Relaxed crystal structures

Co2FeIn (Fm-3m), relaxed in PBE:
{"group": "Fm-3m", "cell": {"a": 5.978}, "sites": [["Co", "8c", 0.25, 0.25, 0.25], ["Fe", "4a", 0, 0, 0], ["In", "4b", 0.5, 0.5, 0.5]]}
